Relaxed crystal structures

ScP3O9 (Cc), relaxed in r2SCAN+rVV10:
{"group": "Cc", "cell": {"a": 13.491, "b": 19.477, "c": 9.65, "beta": 127.2}, "sites": [["Sc", "4a", 0, 0.077, 0], ["Sc", "4a", 0.0019, 0.4097, 0.0006], ["Sc", "4a", 0.4802, 0.2574, 0.9601], ["P", "4a", 0.1351, 0.1945, 0.3048], ["P", "4a", 0.1359, 0.1367, 0.8173], ["P", "4a", 0.1463, 0.4724, 0.8335], ["P", "4a", 0.2218, 0.3589, 0.6992], ["P", "4a", 0.2546, 0.31, 0.2588], ["P", "4a", 0.2661, 0.0248, 0.7797], ["P", "4a", 0.3424, 0.1376, 0.6503], ["P", "4a", 0.3483, 0.1996, 0.1474], ["P", "4a", 0.3552, 0.4692, 0.668], ["O", "4a", 0.027, 0.2168, 0.2981], ["O", "4a", 0.0423, 0.1048, 0.8322], ["O", "4a", 0.0529, 0.463, 0.8667], ["O", "4a", 0.0896, 0.168, 0.6475], ["O", "4a", 0.1067, 0.1616, 0.145], ["O", "4a", 0.1277, 0.47, 0.2188], ["O", "4a", 0.128, 0.3104, 0.564], ["O", "4a", 0.1333, 0.3311, 0.0938], ["O", "4a", 0.1469, 0.0065, 0.1329], ["O", "4a", 0.154, 0.402, 0.7589], ["O", "4a", 0.214, 0.142, 0.4611], ["O", "4a", 0.2136, 0.1928, 0.9656], ["O", "4a", 0.232, 0.2558, 0.362], ["O", "4a", 0.2429, 0.0825, 0.8741], ["O", "4a", 0.2502, 0.4121, 0.6011], ["O", "4a", 0.2816, 0.4758, 0.0158], ["O", "4a", 0.3286, 0.0638, 0.7058], ["O", "4a", 0.334, 0.2705, 0.2129], ["O", "4a", 0.3388, 0.3638, 0.3845], ["O", "4a", 0.3403, 0.3312, 0.8561], ["O", "4a", 0.348, 0.1908, 0.7658], ["O", "4a", 0.3631, 0.0203, 0.4226], ["O", "4a", 0.3716, 0.1438, 0.2693], ["O", "4a", 0.3867, 0.5008, 0.3321], ["O", "4a", 0.4435, 0.2107, 0.1181], ["O", "4a", 0.4471, 0.136, 0.6383], ["O", "4a", 0.4619, 0.4432, 0.6749]]}

AlP3O9 (Cc), relaxed in r2SCAN+rVV10:
{"group": "Cc", "cell": {"a": 12.826, "b": 18.629, "c": 9.196, "beta": 126.88}, "sites": [["Al", "4a", -0.0021, 0.0791, -0.0046], ["Al", "4a", 0, 0.411, 0], ["Al", "4a", 0.4766, 0.256, 0.9615], ["P", "4a", 0.1191, 0.1956, 0.2954], ["P", "4a", 0.1218, 0.1361, 0.803], ["P", "4a", 0.1391, 0.4733, 0.8331], ["P", "4a", 0.2209, 0.3514, 0.7045], ["P", "4a", 0.2487, 0.3177, 0.2502], ["P", "4a", 0.2641, 0.0158, 0.7703], ["P", "4a", 0.3487, 0.1378, 0.6523], ["P", "4a", 0.3532, 0.1986, 0.1514], ["P", "4a", 0.368, 0.4685, 0.6788], ["O", "4a", 0.0056, 0.2111, 0.296], ["O", "4a", 0.0196, 0.1089, 0.8187], ["O", "4a", 0.0429, 0.465, 0.872], ["O", "4a", 0.0792, 0.1701, 0.6293], ["O", "4a", 0.0889, 0.1627, 0.1264], ["O", "4a", 0.1192, 0.4668, 0.2126], ["O", "4a", 0.123, 0.3032, 0.555], ["O", "4a", 0.129, 0.3422, 0.0721], ["O", "4a", 0.1513, 0.0232, 0.1132], ["O", "4a", 0.1444, 0.3997, 0.7525], ["O", "4a", 0.2124, 0.1436, 0.4597], ["O", "4a", 0.2132, 0.1908, 0.9629], ["O", "4a", 0.2103, 0.264, 0.3464], ["O", "4a", 0.2213, 0.0732, 0.8521], ["O", "4a", 0.2666, 0.4047, 0.6172], ["O", "4a", 0.2812, 0.4752, 0.0206], ["O", "4a", 0.3336, 0.0596, 0.7033], ["O", "4a", 0.3354, 0.2727, 0.2157], ["O", "4a", 0.3381, 0.3724, 0.3856], ["O", "4a", 0.3356, 0.3191, 0.8744], ["O", "4a", 0.3584, 0.1894, 0.7831], ["O", "4a", 0.3674, 0.0256, 0.4324], ["O", "4a", 0.3782, 0.1414, 0.2812], ["O", "4a", 0.4041, 0.5019, 0.3539], ["O", "4a", 0.454, 0.211, 0.1224], ["O", "4a", 0.4556, 0.1398, 0.6323], ["O", "4a", 0.4788, 0.4474, 0.6759]]}

AlP3O9 (R32), relaxed in r2SCAN+rVV10:
{"group": "R32", "cell": {"a": 9.705, "c": 7.373}, "sites": [["Al", "3a", 0, 0, 0], ["P", "9e", 0.4254, 0, 0.5], ["O", "9d", 0.3554, 0, 0], ["O", "18f", 0.9124, 0.8171, 0.146]]}

AlP3O9 (P21/c), relaxed in r2SCAN+rVV10:
{"group": "P2_1/c", "cell": {"a": 6.092, "b": 15.027, "c": 8.188, "beta": 105.22}, "sites": [["Al", "4e", 0.386, 0.8613, 0.6217], ["P", "4e", 0.3004, 0.838, 0.9822], ["P", "4e", 0.916, 0.8867, 0.7068], ["P", "4e", 0.6452, 0.0444, 0.7181], ["O", "4e", 0.0779, 0.8848, 0.5994], ["O", "4e", 0.6947, 0.8411, 0.6416], ["O", "4e", 0.0352, 0.847, 0.8895], ["O", "4e", 0.8752, 0.9879, 0.7513], ["O", "4e", 0.4375, 0.8463, 0.8575], ["O", "4e", 0.4443, 0.9849, 0.6581], ["O", "4e", 0.3491, 0.9256, 0.0953], ["O", "4e", 0.3278, 0.7595, 0.0942], ["O", "4e", 0.665, 0.1233, 0.6137]]}

AlP3O9 (R32), relaxed in r2SCAN:
{"group": "R32", "cell": {"a": 9.73, "c": 7.389}, "sites": [["Al", "3a", 0, 0, 0], ["P", "9e", 0.425, 0, 0.5], ["O", "9d", 0.3554, 0, 0], ["O", "18f", 0.9115, 0.8169, 0.1456]]}

AlP3O9 (I-42d), relaxed in r2SCAN+rVV10:
{"group": "I-42d", "cell": {"a": 16.396, "c": 6.181}, "sites": [["Al", "8d", 0.4709, 0.25, 0.125], ["P", "8d", 0.0671, 0.25, 0.125], ["P", "16e", 0.1612, 0.1405, 0.3918], ["O", "8d", 0.681, 0.25, 0.125], ["O", "16e", 0.0214, 0.2681, 0.3259], ["O", "16e", 0.1252, 0.1732, 0.1672], ["O", "16e", 0.114, 0.175, 0.5754], ["O", "16e", 0.1681, 0.0505, 0.3911]]}

AlP3O9 (P21/c), relaxed in r2SCAN+rVV10:
{"group": "P2_1/c", "cell": {"a": 6.101, "b": 11.779, "c": 11.838, "beta": 105.45}, "sites": [["Al", "4e", 0.4014, 0.2035, 0.7602], ["P", "4e", 0.3186, 0.1864, 0.0114], ["P", "4e", 0.9283, 0.1611, 0.8109], ["P", "4e", 0.6331, 0.9654, 0.7912], ["O", "4e", 0.09, 0.1802, 0.7389], ["O", "4e", 0.7146, 0.228, 0.7817], ["O", "4e", 0.0529, 0.1813, 0.9462], ["O", "4e", 0.8717, 0.0283, 0.8079], ["O", "4e", 0.4529, 0.187, 0.9236], ["O", "4e", 0.4445, 0.0469, 0.7462], ["O", "4e", 0.3629, 0.0666, 0.0768], ["O", "4e", 0.3537, 0.2796, 0.0986], ["O", "4e", 0.6398, 0.8603, 0.7233]]}

AlP3O9 (R-3), relaxed in r2SCAN+rVV10:
{"group": "R-3", "cell": {"a": 27.115, "c": 6.086}, "sites": [["Al", "18f", 0.2288, 0.0207, 0.1422], ["P", "18f", 0.2193, 0.1201, 0.9415], ["P", "18f", 0.2413, 0.0539, 0.6423], ["P", "18f", 0.344, 0.1035, 0.3961], ["O", "18f", 0.2435, 0.0236, 0.8419], ["O", "18f", 0.2136, 0.0186, 0.4443], ["O", "18f", 0.2142, 0.0925, 0.7029], ["O", "18f", 0.3043, 0.103, 0.589], ["O", "18f", 0.2047, 0.0753, 0.1111], ["O", "18f", 0.3074, 0.0756, 0.2007], ["O", "18f", 0.2859, 0.1632, 0.9797], ["O", "18f", 0.1881, 0.1519, 0.9243], ["O", "18f", 0.3816, 0.0835, 0.491]]}

AlP3O9 (Pnma), relaxed in r2SCAN+rVV10:
{"group": "Pnma", "cell": {"a": 12.351, "b": 6.87, "c": 9.303}, "sites": [["Al", "4c", 0.1973, 0.25, 0.2288], ["P", "4c", 0.4416, 0.25, 0.273], ["P", "8d", 0.177, 0.0401, 0.9305], ["O", "4c", 0.0526, 0.25, 0.2858], ["O", "4c", 0.1618, 0.25, 0.8594], ["O", "4c", 0.3478, 0.25, 0.1722], ["O", "8d", 0.0692, 0.5678, 0.8798], ["O", "8d", 0.1723, 0.0576, 0.0896], ["O", "8d", 0.2273, 0.0566, 0.3654]]}

AlP3O9 (P43212), no spin, relaxed in r2SCAN+rVV10:
{"group": "P4_32_12", "cell": {"a": 11.585, "c": 6.186}, "sites": [["Al", "4a", 0.2199, 0.2199, 0], ["P", "4a", 0.816, 0.816, 0], ["P", "8b", 0.8004, 0.0218, 0.2563], ["O", "4a", 0.4298, 0.4298, 0], ["O", "8b", 0.7174, 0.118, 0.2284], ["O", "8b", 0.788, 0.7531, 0.2017], ["O", "8b", 0.7995, 0.9508, 0.0358], ["O", "8b", 0.7867, 0.9418, 0.4433]]}
